Relaxed structures from a DFT study of these cases:
- HfCl4 adsorbed on a full inhibitor layer of hexanethiol (bound by HexSH → C6H13S* + ½ H2; 6.1 per nm²) on bare Cu(111)
- the reaction HfCl4 → HfCl3* + Cl* at a full inhibitor layer of hexanethiol (bound by HexSH → C6H13S* + ½ H2; 6.1 per nm²) on bare Cu(111)
- the reaction [C6H13S]* + HfCl4 → Cl* + [C6H13S]HfCl3 at a full inhibitor layer of hexanethiol (bound by HexSH → C6H13S* + ½ H2; 6.1 per nm²) on bare Cu(111)
- HfCl4 adsorbed on a full inhibitor layer of hexanethiol (bound by HexSH → C6H13S* + ½ H2; 6.1 per nm²), less one molecule per cell, on bare Cu(111)
- the reaction [C6H13S]* + HfCl4 → Cl* + [C6H13S]HfCl3 at a full inhibitor layer of hexanethiol (bound by HexSH → C6H13S* + ½ H2; 6.1 per nm²), less one molecule per cell, on bare Cu(111)

They can include metastable forms and reference structures, such as a clean host or a free molecule. Learned potentials proposed many of the starting structures, and made any amorphous part.

A slab (C54Cl4Cu108H117HfS9), relaxed in r2SCAN+rVV10 with the first 54 atoms held:
293
Lattice="13.0813 0 0 -6.5407 11.3288 0 0 0 35" pbc="T T F"
Cu 2.907 0 6
Cu 7.267 0 6
Cu 11.628 0 6
Cu 0.727 1.259 6
Cu 5.087 1.259 6
Cu 9.448 1.259 6
Cu -1.454 2.518 6
Cu 2.907 2.518 6
Cu 7.267 2.518 6
Cu 0.727 3.776 6
Cu 5.087 3.776 6
Cu 9.448 3.776 6
Cu -1.454 5.035 6
Cu 2.907 5.035 6
Cu 7.267 5.035 6
Cu -3.634 6.294 6
Cu 0.727 6.294 6
Cu 5.087 6.294 6
Cu -1.454 7.553 6
Cu 2.907 7.553 6
Cu 7.267 7.553 6
Cu -3.634 8.811 6
Cu 0.727 8.811 6
Cu 5.087 8.811 6
Cu -5.814 10.07 6
Cu -1.453 10.07 6
Cu 2.907 10.07 6
Cu 1.454 0 8.055
Cu 5.814 0 8.055
Cu 10.174 0 8.055
Cu -0.727 1.259 8.055
Cu 3.634 1.259 8.055
Cu 7.994 1.259 8.055
Cu 1.454 2.518 8.055
Cu 5.814 2.518 8.055
Cu 10.174 2.518 8.055
Cu -0.727 3.776 8.055
Cu 3.634 3.776 8.055
Cu 7.994 3.776 8.055
Cu -2.907 5.035 8.055
Cu 1.454 5.035 8.055
Cu 5.814 5.035 8.055
Cu -0.727 6.294 8.055
Cu 3.634 6.294 8.055
Cu 7.994 6.294 8.055
Cu -2.907 7.553 8.055
Cu 1.454 7.553 8.055
Cu 5.814 7.553 8.055
Cu -5.087 8.811 8.055
Cu -0.727 8.811 8.055
Cu 3.634 8.811 8.055
Cu -2.907 10.07 8.055
Cu 1.454 10.07 8.055
Cu 5.814 10.07 8.055
Cu 2.155 1.248 10.101
Cu 10.903 1.242 10.118
Cu 6.521 1.255 10.106
Cu 0 2.509 10.106
Cu 4.351 2.511 10.106
Cu 8.719 2.506 10.077
Cu 2.17 3.756 10.144
Cu 6.527 3.762 10.137
Cu 10.906 3.757 10.122
Cu -0.019 5.021 10.101
Cu 4.331 5.018 10.093
Cu 8.691 5.024 10.109
Cu -2.173 6.293 10.115
Cu 2.17 6.286 10.099
Cu 6.536 6.283 10.093
Cu 0.003 7.541 10.135
Cu 4.356 7.528 10.124
Cu 8.711 7.55 10.098
Cu -2.186 8.8 10.097
Cu 2.171 8.804 10.089
Cu 6.519 8.792 10.101
Cu -4.355 10.06 10.087
Cu 0.006 10.072 10.093
Cu 4.366 10.055 10.083
Cu -2.178 11.318 10.123
Cu 2.181 11.323 10.125
Cu 6.553 11.294 10.106
Cu 9.52 1.311 12.147
Cu 7.284 2.546 12.142
Cu 5.022 3.748 12.149
Cu 9.437 3.811 12.109
Cu 5.078 6.272 12.129
Cu 9.435 6.299 12.1
Cu 2.869 7.521 12.13
Cu 7.216 7.498 12.137
Cu -3.572 8.829 12.143
Cu 0.802 8.84 12.136
Cu -1.457 10.087 12.133
Cu 2.917 10.107 12.119
Cu 5.105 11.238 12.112
Cu -3.691 11.295 12.112
Cu 0.688 11.316 12.141
Cu 0.709 1.236 12.161
Cu 5.12 1.286 12.167
Cu 2.863 2.506 12.166
Cu -1.474 2.585 12.172
Cu 0.655 3.758 12.157
Cu 7.313 5.049 12.205
Cu -1.505 5.062 12.181
Cu 2.926 5.058 12.162
Cu 0.696 6.284 12.162
Cu -1.494 7.518 12.181
Cu 5.121 8.79 12.164
Cu 7.288 10.014 12.151
S 3.66 1.221 13.903
S 8.03 1.235 13.868
S 12.273 1.252 13.876
S 1.491 4.964 13.923
S 5.736 4.977 13.927
S 8.097 8.605 13.887
S -0.6 8.894 13.869
S 3.646 8.898 13.889
Cl -2.156 4.536 14.743
H 4.116 6.488 14.905
H -0.541 10.99 15.029
H 0.053 6.473 15.148
H -5.406 10.664 15.063
H 6.39 2.381 15.198
H 4.09 10.84 15.227
H 1.133 1.415 15.29
C 7.455 2.198 15.346
H 4.401 2.982 15.335
H 7.979 3.154 15.306
C 5.044 6.061 15.28
H 6.38 9.47 15.312
C 7.463 9.623 15.303
C -0.84 9.99 15.345
H 2.384 10.391 15.266
C 0.09 1.695 15.435
C 3.576 2.275 15.425
H 2.646 2.843 15.37
C 1.035 6.049 15.358
H 1.772 6.857 15.358
H 5.781 6.863 15.373
C 3.399 10.005 15.357
H 0.017 2.783 15.488
H -1.92 9.99 15.501
Cl -2.216 7.418 16.397
H 8.154 8.044 16.539
H -3.873 9.428 16.505
H 0.94 9.851 16.547
H 7.266 0.451 16.555
C -0.534 1.023 16.641
H 11.474 1.205 16.618
C 7.745 1.426 16.614
H 3.883 4.803 16.567
C 1.055 5.252 16.649
C 4.851 5.306 16.587
H -0.038 8.418 16.586
C -4.923 9.134 16.557
C 3.62 9.244 16.648
C -0.092 9.503 16.581
H 6.142 11.272 16.584
H 2.897 0.646 16.659
H 4.629 0.893 16.675
H 8.819 1.244 16.679
C 3.673 1.423 16.675
H 5.604 4.518 16.673
H 0.194 4.57 16.665
H 1.939 4.608 16.67
Cl 7.9 5.559 16.666
H 2.96 8.369 16.666
H 4.642 8.852 16.674
Hf -2.916 5.28 16.998
Cl 10.347 3.037 17.657
H 5.714 6.971 17.663
H 7.59 3.197 17.827
C 4.939 6.211 17.822
H 1.784 6.926 17.797
H -1.858 9.845 17.766
C 0.056 1.558 17.944
H 6.171 2.18 17.876
C 7.266 2.156 17.866
C 3.547 2.254 17.949
H -0.008 2.651 17.942
C 1.04 6.126 17.897
H 6.5 9.424 17.914
C -5.496 9.586 17.891
C -0.775 9.985 17.864
C 3.364 10.093 17.894
H 2.33 10.448 17.893
H 3.987 10.991 17.865
H 1.122 1.319 17.981
H 2.592 2.789 17.95
H 4.321 3.025 17.95
H 0.069 6.616 17.99
H 3.999 6.753 17.951
H -5.34 10.659 18.026
H -0.623 11.062 17.973
H 6.234 4.944 18.977
H 8.017 7.769 18.97
H -3.76 8.926 18.989
H 8.859 1.423 19.11
H 2.34 4.915 19.109
C 5.267 5.447 19.099
H -0.62 8.228 19.088
C -4.853 8.842 19.056
C -0.309 9.276 19.13
H 2.938 0.611 19.214
H 4.653 0.934 19.232
C 12.468 1.037 19.212
H 11.416 1.333 19.213
C 3.676 1.425 19.221
C 7.772 1.535 19.162
H 0.646 4.466 19.202
C 1.325 5.328 19.163
H 3.046 8.4 19.181
H 4.679 9.018 19.219
H 0.787 9.274 19.178
C 3.628 9.33 19.186
H 5.94 11.272 19.228
H 7.374 0.523 19.277
H 4.526 4.657 19.253
S -2.449 5.925 19.33
H 10.331 3.644 20.069
H 7.84 3.377 20.247
H 5.984 7.174 20.152
C 5.303 6.335 20.335
H 1.748 7.072 20.345
H -1.972 9.885 20.344
C 7.416 2.374 20.38
H 6.33 2.513 20.424
H 0.123 2.661 20.401
C 1.168 6.147 20.436
C -5.319 9.353 20.412
C -0.877 9.908 20.396
C 3.292 10.122 20.443
H 2.23 10.386 20.428
H -0.605 10.968 20.426
H 3.832 11.072 20.426
H 1.085 1.208 20.508
C 0.054 1.57 20.472
C 3.519 2.253 20.491
H 2.556 2.772 20.469
H 4.278 3.04 20.497
C -2.33 4.537 20.529
H 0.122 6.457 20.522
H 4.313 6.776 20.489
H 6.668 9.302 20.462
H -5.068 10.416 20.501
H -1.264 4.36 20.698
H 6.742 5.184 21.477
H 8.146 7.518 21.5
H 2.653 5.114 21.637
C 5.738 5.598 21.594
C -4.715 8.586 21.578
H -3.627 8.69 21.587
H 8.998 1.65 21.674
C 7.911 1.776 21.69
H 9.006 5.072 21.661
C 1.598 5.399 21.69
H -0.709 8.191 21.713
C -0.407 9.239 21.679
C 3.614 9.375 21.73
H 2.923 0.609 21.785
C -0.661 1.188 21.758
C 3.643 1.432 21.767
H 11.397 1.574 21.767
H 1.018 4.481 21.824
H 5.067 4.765 21.821
C 10.062 4.847 21.847
H 3.05 8.441 21.801
H 4.675 9.118 21.783
H 0.682 9.269 21.763
H 12.364 0.102 21.872
H 7.472 0.791 21.867
H 4.64 0.993 21.856
H -2.39 6.884 21.995
H 7.661 2.413 22.541
H 10.083 3.934 22.456
H 5.747 6.262 22.461
H -5.094 8.943 22.539
H -0.147 1.589 22.634
C -2.384 5.989 22.623
H 1.461 6.01 22.586
H -0.823 9.733 22.561
H 3.372 9.977 22.609
H 3.469 2.046 22.653
H -1.328 5.755 22.817
H 8.925 6.467 23.74
C -3.091 6.293 23.936
H -2.592 8.378 24.001
H -3.041 5.416 24.594
C -2.513 7.504 24.657
H -1.441 7.347 24.824
H -4.272 7.975 25.832
C -3.205 7.792 25.982
H -2.784 8.668 26.477
H -3.111 6.945 26.666

A slab (C54Cl4Cu108H117HfS9), relaxed in r2SCAN+rVV10 with the first 54 atoms held:
293
Lattice="13.0813 0 0 -6.5407 11.3288 0 0 0 35" pbc="T T F"
Cu 2.907 0 6
Cu 7.267 0 6
Cu 11.628 0 6
Cu 0.727 1.259 6
Cu 5.087 1.259 6
Cu 9.448 1.259 6
Cu -1.454 2.518 6
Cu 2.907 2.518 6
Cu 7.267 2.518 6
Cu 0.727 3.776 6
Cu 5.087 3.776 6
Cu 9.448 3.776 6
Cu -1.454 5.035 6
Cu 2.907 5.035 6
Cu 7.267 5.035 6
Cu -3.634 6.294 6
Cu 0.727 6.294 6
Cu 5.087 6.294 6
Cu -1.454 7.553 6
Cu 2.907 7.553 6
Cu 7.267 7.553 6
Cu -3.634 8.811 6
Cu 0.727 8.811 6
Cu 5.087 8.811 6
Cu -5.814 10.07 6
Cu -1.453 10.07 6
Cu 2.907 10.07 6
Cu 1.454 0 8.055
Cu 5.814 0 8.055
Cu 10.174 0 8.055
Cu -0.727 1.259 8.055
Cu 3.634 1.259 8.055
Cu 7.994 1.259 8.055
Cu 1.454 2.518 8.055
Cu 5.814 2.518 8.055
Cu 10.174 2.518 8.055
Cu -0.727 3.776 8.055
Cu 3.634 3.776 8.055
Cu 7.994 3.776 8.055
Cu -2.907 5.035 8.055
Cu 1.454 5.035 8.055
Cu 5.814 5.035 8.055
Cu -0.727 6.294 8.055
Cu 3.634 6.294 8.055
Cu 7.994 6.294 8.055
Cu -2.907 7.553 8.055
Cu 1.454 7.553 8.055
Cu 5.814 7.553 8.055
Cu -5.087 8.811 8.055
Cu -0.727 8.811 8.055
Cu 3.634 8.811 8.055
Cu -2.907 10.07 8.055
Cu 1.454 10.07 8.055
Cu 5.814 10.07 8.055
Cu 10.877 1.249 10.107
Cu 2.158 1.255 10.105
Cu 6.522 1.26 10.12
Cu 0 2.509 10.111
Cu 4.355 2.514 10.106
Cu 8.721 2.517 10.115
Cu 2.169 3.768 10.128
Cu 6.534 3.766 10.124
Cu 10.903 3.751 10.123
Cu -0.024 5.021 10.101
Cu 4.342 5.025 10.097
Cu 8.715 5.025 10.105
Cu -2.178 6.293 10.102
Cu 2.177 6.295 10.09
Cu 6.539 6.294 10.084
Cu 0.004 7.537 10.131
Cu 4.361 7.533 10.137
Cu 8.721 7.54 10.126
Cu -2.191 8.806 10.091
Cu 2.167 8.803 10.096
Cu 6.526 8.804 10.098
Cu -4.361 10.059 10.08
Cu 0.005 10.062 10.074
Cu 4.361 10.057 10.079
Cu -2.172 11.319 10.111
Cu 2.19 11.313 10.115
Cu 6.549 11.311 10.127
Cu 2.863 2.558 12.142
Cu 5.024 3.768 12.143
Cu -1.462 5.04 12.147
Cu 2.933 5.085 12.14
Cu 7.327 5.087 12.123
Cu -3.638 6.333 12.142
Cu -1.479 7.536 12.141
Cu 2.859 7.533 12.145
Cu 7.22 7.542 12.132
Cu -3.571 8.853 12.148
Cu -1.431 10.087 12.127
Cu 2.921 10.062 12.145
Cu -3.645 11.302 12.083
Cu 0.721 11.295 12.092
Cu 5.06 11.289 12.095
Cu 0.751 1.253 12.195
Cu 5.103 1.269 12.195
Cu 9.448 1.255 12.194
Cu 11.602 2.506 12.155
Cu 7.247 2.575 12.161
Cu 0.654 3.764 12.159
Cu 9.443 3.773 12.152
Cu 0.706 6.281 12.152
Cu 5.091 6.287 12.158
Cu 0.771 8.835 12.151
Cu 5.131 8.837 12.155
Cu -5.792 10.063 12.164
S -0.726 1.313 13.937
S 3.597 1.397 13.919
S 7.966 1.391 13.934
S 5.969 4.943 13.901
S 1.537 4.958 13.932
S -4.975 8.698 13.913
S 3.69 8.736 13.922
S -0.688 8.808 13.909
Cl -2.869 5.123 14.082
H 5.934 7.031 15.113
H 1.266 7.053 15.11
H -0.743 10.88 15.146
H 3.685 3.463 15.157
H -2.308 10.045 15.192
H -4.886 10.705 15.25
H 3.584 10.793 15.181
H 0.475 2.845 15.332
H -1.249 3.245 15.297
H 8.326 3.368 15.266
H -0.122 5.976 15.346
C 0.97 6.027 15.339
C 5.573 6.027 15.347
C 3.155 9.8 15.342
C -1.229 9.912 15.297
H 2.066 9.877 15.285
H 9.665 2.216 15.43
C 8.577 2.317 15.418
C -0.532 2.427 15.403
C 4.01 2.445 15.386
H 4.482 6.062 15.409
C -5.384 9.74 15.386
H 6.617 9.906 15.371
H 5.1 2.437 15.462
H 2.258 1.977 16.539
H 7.293 5.55 16.541
C 3.348 1.9 16.635
H 6.851 1.893 16.613
C 1.575 5.533 16.64
C 6.201 5.467 16.611
H 2.664 5.652 16.601
H -3.846 8.851 16.595
C -4.928 9.02 16.645
H 0.234 9.115 16.642
H 4.723 9.118 16.637
C 3.627 9.171 16.64
C -0.851 9.275 16.619
H 8.099 0.666 16.705
H -0.007 0.823 16.723
H 3.575 0.833 16.732
H 11.356 1.156 16.655
C -0.74 1.637 16.677
C 7.937 1.749 16.669
H 5.976 4.396 16.686
H 1.391 4.458 16.743
H 7.697 8.025 16.675
H 3.275 8.133 16.69
H -1.307 8.28 16.687
H -0.816 11.116 17.747
H 3.582 3.699 17.81
H 5.918 7.242 17.818
H 1.232 7.333 17.784
C -1.264 10.116 17.823
H -2.351 10.266 17.809
H 3.479 10.971 17.822
C 8.467 2.385 17.95
C -0.622 2.498 17.93
C 3.82 2.63 17.888
H 4.915 2.568 17.94
H 0.355 2.997 17.937
H -1.372 3.298 17.906
H 8.317 3.472 17.914
H 4.597 6.099 17.896
H -0.072 6.165 17.878
C 5.692 6.169 17.867
C 1.021 6.259 17.863
C -5.277 9.783 17.918
C 3.152 9.925 17.877
H 2.055 9.951 17.887
H 6.721 9.961 17.948
H -4.81 10.777 17.894
H 9.551 2.228 18.017
H 6.705 1.96 19.102
H 2.14 2.137 19.149
C -0.862 9.473 19.143
H 7.94 0.725 19.213
H -0.017 0.876 19.198
H 3.465 0.991 19.228
H 11.338 1.168 19.199
C -0.769 1.676 19.201
C 7.79 1.812 19.187
C 3.235 2.063 19.174
H 6.053 4.506 19.181
H 1.376 4.652 19.248
C 6.261 5.584 19.154
C 1.592 5.725 19.171
H 7.355 5.681 19.153
H 2.687 5.809 19.152
H 7.772 8.057 19.206
H 3.372 8.243 19.204
H -1.29 8.464 19.204
H -3.768 8.886 19.171
C -4.853 9.054 19.188
H 0.226 9.333 19.16
C 3.655 9.304 19.174
H 4.753 9.322 19.186
H -2.376 10.396 20.35
H -0.87 11.287 20.299
H 4.865 2.718 20.397
C 3.77 2.755 20.42
H 3.507 3.819 20.384
H 4.598 6.167 20.38
C 5.692 6.237 20.408
H -0.042 6.408 20.387
C 1.053 6.439 20.404
H 5.92 7.31 20.394
H 1.323 7.5 20.351
H 2.026 9.979 20.397
C 3.122 10.003 20.418
C -1.287 10.275 20.365
H -4.779 10.807 20.43
H 3.398 11.064 20.382
C 8.266 2.425 20.497
C -0.627 2.488 20.48
H 0.332 3.018 20.465
H -1.399 3.266 20.511
H 8.097 3.507 20.47
C -5.233 9.808 20.457
H 6.764 9.975 20.459
H 9.352 2.291 20.59
H 6.475 1.859 21.586
H 0.074 0.853 21.72
C -0.71 1.615 21.723
C 7.561 1.822 21.706
C 3.265 2.141 21.717
C 6.21 5.614 21.698
Cl -2.678 5.751 21.711
C 1.558 5.845 21.713
H -1.261 8.603 21.738
C -4.823 9.091 21.736
C 3.623 9.385 21.715
C -0.868 9.621 21.673
H 7.837 0.771 21.844
H 3.557 1.089 21.791
H 11.413 1.087 21.76
H 2.174 2.184 21.775
H 5.933 4.558 21.759
H 1.231 4.807 21.827
H 7.301 5.672 21.751
H 2.652 5.847 21.755
H 7.784 8.109 21.807
H 3.356 8.326 21.776
H -3.741 8.935 21.765
H 0.221 9.549 21.755
H 4.712 9.455 21.79
H -1.23 10.176 22.542
H -0.606 2.197 22.642
H 7.8 2.359 22.624
H 3.663 2.661 22.591
H 5.808 6.118 22.58
H 1.193 6.406 22.575
H -5.102 9.662 22.625
H 3.197 9.885 22.589
H 10.178 2.712 23.112
H 10.857 0.503 23.867
Hf -2.47 5.945 24.017
C 9.916 3.003 24.13
H 9.065 3.695 24.078
H 4.933 9.515 24.371
H 8.583 1.409 24.555
Cl -0.896 7.513 24.629
S -1.69 3.872 24.85
C 10.565 0.668 24.909
Cl 8.538 6.446 24.932
H 2.607 10.384 24.936
C 9.53 1.785 24.961
H 3.136 7.934 25.096
H 11.476 0.976 25.434
C 4.538 9.557 25.392
C 3.512 10.681 25.481
H 4.711 7.411 25.702
C 3.958 8.2 25.766
H 9.333 2.086 25.993
H 5.392 9.792 26.037
H 3.204 10.817 26.524
H 3.565 8.203 26.785

A slab (C54Cu108H117S9), relaxed in r2SCAN+rVV10 with the first 54 atoms held:
288
Lattice="13.0813 0 0 -6.5407 11.3288 0 0 0 30" pbc="T T F"
Cu 2.907 0 6
Cu 7.267 0 6
Cu 11.628 0 6
Cu 0.727 1.259 6
Cu 5.087 1.259 6
Cu 9.448 1.259 6
Cu -1.454 2.518 6
Cu 2.907 2.518 6
Cu 7.267 2.518 6
Cu 0.727 3.776 6
Cu 5.087 3.776 6
Cu 9.448 3.776 6
Cu -1.454 5.035 6
Cu 2.907 5.035 6
Cu 7.267 5.035 6
Cu -3.634 6.294 6
Cu 0.727 6.294 6
Cu 5.087 6.294 6
Cu -1.454 7.553 6
Cu 2.907 7.553 6
Cu 7.267 7.553 6
Cu -3.634 8.811 6
Cu 0.727 8.811 6
Cu 5.087 8.811 6
Cu -5.814 10.07 6
Cu -1.453 10.07 6
Cu 2.907 10.07 6
Cu 1.454 0 8.056
Cu 5.814 0 8.056
Cu 10.174 0 8.056
Cu -0.727 1.259 8.056
Cu 3.634 1.259 8.056
Cu 7.994 1.259 8.056
Cu 1.454 2.518 8.056
Cu 5.814 2.518 8.056
Cu 10.174 2.518 8.056
Cu -0.727 3.776 8.056
Cu 3.634 3.776 8.056
Cu 7.994 3.776 8.056
Cu -2.907 5.035 8.056
Cu 1.454 5.035 8.056
Cu 5.814 5.035 8.056
Cu -0.727 6.294 8.056
Cu 3.634 6.294 8.056
Cu 7.994 6.294 8.056
Cu -2.907 7.553 8.056
Cu 1.454 7.553 8.056
Cu 5.814 7.553 8.056
Cu -5.087 8.811 8.056
Cu -0.727 8.811 8.056
Cu 3.634 8.811 8.056
Cu -2.907 10.07 8.056
Cu 1.454 10.07 8.056
Cu 5.814 10.07 8.056
Cu 10.881 1.248 10.111
Cu 2.162 1.251 10.112
Cu 6.518 1.261 10.116
Cu 0 2.509 10.117
Cu 4.352 2.516 10.108
Cu 8.711 2.504 10.092
Cu 10.905 3.744 10.1
Cu 2.166 3.767 10.134
Cu 6.532 3.767 10.135
Cu -0.008 5.021 10.084
Cu 4.34 5.025 10.097
Cu 8.698 5.025 10.091
Cu -2.173 6.305 10.09
Cu 2.172 6.296 10.097
Cu 6.538 6.293 10.096
Cu 0.001 7.538 10.146
Cu 4.356 7.537 10.132
Cu 8.713 7.551 10.108
Cu -2.187 8.803 10.104
Cu 2.164 8.806 10.096
Cu 6.526 8.799 10.102
Cu -4.355 10.059 10.087
Cu 0.005 10.067 10.082
Cu 4.362 10.06 10.081
Cu -2.171 11.316 10.114
Cu 2.187 11.319 10.122
Cu 6.55 11.308 10.126
Cu 5.033 3.765 12.146
Cu 9.455 3.801 12.101
Cu -1.504 5.036 12.1
Cu 2.936 5.088 12.144
Cu -3.62 6.284 12.102
Cu 5.09 6.302 12.144
Cu 2.847 7.532 12.14
Cu 7.24 7.532 12.147
Cu -1.435 10.071 12.138
Cu 2.914 10.082 12.139
Cu -3.643 11.286 12.097
Cu 0.708 11.307 12.104
Cu 5.067 11.299 12.1
Cu 0.749 1.257 12.192
Cu 5.102 1.267 12.188
Cu 9.463 1.279 12.194
Cu 2.863 2.566 12.151
Cu 7.261 2.562 12.162
Cu 11.578 2.552 12.172
Cu 0.633 3.771 12.172
Cu 7.362 5.075 12.167
Cu 0.689 6.269 12.167
Cu -1.504 7.489 12.193
Cu -3.574 8.824 12.156
Cu 0.768 8.839 12.157
Cu 5.14 8.841 12.153
Cu -5.785 10.057 12.161
S -0.735 1.34 13.914
S 3.602 1.375 13.899
S 8.009 1.387 13.934
S 1.553 4.944 13.928
S 5.908 5.021 13.882
S -4.984 8.709 13.925
S -0.69 8.791 13.904
S 3.676 8.778 13.883
H 5.945 7.065 15.149
H -1.066 3.384 15.172
H 3.829 3.361 15.233
H 1.374 7.019 15.153
H -4.962 10.761 15.193
H -0.771 10.824 15.19
H 3.757 10.778 15.216
H 9.405 2.784 15.321
H 7.727 3.366 15.276
C -5.463 9.801 15.345
C -1.217 9.838 15.347
H -2.304 9.926 15.275
H 2.179 9.972 15.336
H 6.54 9.961 15.268
C 4.104 2.319 15.413
C -0.528 2.457 15.383
C 8.357 2.482 15.394
H 0.54 2.681 15.423
H -0.061 6.002 15.373
C 1.032 6.003 15.363
C 5.533 6.076 15.36
H 4.443 6.155 15.389
C 3.261 9.814 15.362
H 5.193 2.246 15.468
H 7.021 1.365 16.644
H 10.982 1.605 16.573
C 3.432 1.75 16.645
C -1.018 1.772 16.64
H 2.345 1.866 16.559
C 1.615 5.45 16.648
H 2.711 5.485 16.596
C 6.1 5.462 16.626
H 7.196 5.495 16.602
H 4.8 8.942 16.575
H 0.323 9.096 16.64
C 3.718 9.108 16.623
C -0.769 9.199 16.647
H 3.625 0.673 16.705
H 8.684 0.826 16.717
H 12.527 0.781 16.712
C 8.058 1.723 16.672
H 1.349 4.392 16.744
H 5.816 4.404 16.675
H 3.258 8.114 16.672
H -1.18 8.187 16.729
H 7.545 8.152 16.72
H -3.99 8.955 16.673
C -5.07 9.14 16.653
H 1.417 7.256 17.818
H 6.522 10.168 17.821
H 3.849 10.88 17.844
H -5.001 10.973 17.795
H -0.876 11.057 17.751
C 3.929 2.426 17.919
C -0.691 2.576 17.893
C 8.27 2.561 17.928
H 0.393 2.74 17.935
H 7.623 3.444 17.898
H 3.723 3.503 17.872
H -1.156 3.569 17.85
H 0.03 6.186 17.921
C 1.126 6.2 17.883
H 4.493 6.199 17.859
C 5.59 6.173 17.877
H 5.913 7.22 17.864
C 3.374 9.892 17.884
C -5.477 9.985 17.856
H -2.29 10.028 17.926
C -1.195 10.012 17.868
H 2.292 10.074 17.916
H 5.022 2.325 17.977
H 9.293 2.956 17.96
H 2.216 1.96 19.139
H 2.77 5.601 19.145
S -2.64 5.916 19.056
H 4.882 8.987 19.127
H 0.466 9.512 19.14
H 3.494 0.76 19.208
H 8.629 0.876 19.221
H 12.379 0.857 19.187
H 6.954 1.376 19.157
H 10.861 1.74 19.155
C 3.307 1.841 19.18
C 7.982 1.761 19.193
C 11.951 1.867 19.167
H 1.371 4.547 19.23
H 5.711 4.473 19.188
C 6.059 5.514 19.169
H 7.154 5.474 19.173
C 1.672 5.6 19.171
H 3.326 8.188 19.197
H 7.475 8.342 19.227
H -0.881 8.38 19.231
H -4.049 9.128 19.228
C 3.802 9.176 19.159
C -5.127 9.328 19.184
C -0.63 9.447 19.166
H 4.469 6.355 20.339
H 8.628 6.88 20.276
H 6.438 10.312 20.341
H -5.112 11.158 20.313
H -1.033 11.242 20.292
C -0.726 2.625 20.422
H 0.363 2.762 20.418
H 7.509 3.438 20.44
H -1.161 3.63 20.37
H 3.625 3.556 20.433
C 5.556 6.239 20.411
H 0.089 6.33 20.408
C 1.185 6.326 20.417
H 5.96 7.257 20.418
H 1.492 7.378 20.369
C 3.458 9.959 20.419
C -5.559 10.159 20.386
C -1.149 10.158 20.409
H 2.385 10.179 20.415
H 3.964 10.931 20.386
H 4.934 2.391 20.467
C 3.84 2.481 20.455
C 8.173 2.569 20.469
H 9.193 2.971 20.486
C 9.403 6.15 20.526
H -2.228 9.978 20.493
H 8.886 5.207 20.732
H -2.358 7.486 21.572
H 6.874 1.389 21.749
C 7.901 1.766 21.733
C 3.263 1.863 21.721
C 11.937 1.928 21.709
H 2.174 1.961 21.746
C 5.903 5.55 21.724
C 1.7 5.692 21.701
H 2.794 5.689 21.737
C 3.826 9.235 21.706
C -5.188 9.53 21.721
C -0.449 9.705 21.683
H 0.604 9.994 21.676
H 3.499 0.797 21.779
H 8.567 0.901 21.804
H 12.386 0.933 21.783
H 10.852 1.805 21.754
H 5.492 4.537 21.758
H 1.368 4.653 21.781
H -1.316 5.22 21.754
C -2.964 6.601 21.795
H 3.309 8.275 21.78
H 7.429 8.546 21.836
H -0.489 8.618 21.783
H 4.9 9.035 21.754
H -4.108 9.389 21.805
H 6.984 5.473 21.86
C -2.105 5.528 22.447
H -3.727 6.922 22.519
H 3.66 2.344 22.617
H 8.045 2.371 22.631
H -0.842 2.498 22.589
H 10.359 4.636 22.624
H 5.498 6.101 22.576
H 1.341 6.222 22.586
H 3.561 9.827 22.584
H -0.906 10.143 22.573
H -5.511 10.151 22.559
H -0.811 6.829 23.57
H 0.034 4.46 23.811
C -1.483 5.982 23.761
H -2.268 6.368 24.424
C -0.717 4.884 24.486
H -1.406 4.066 24.726
H 0.688 6.161 25.532
C -0.038 5.376 25.757
H 0.489 4.573 26.273
H -0.769 5.796 26.453
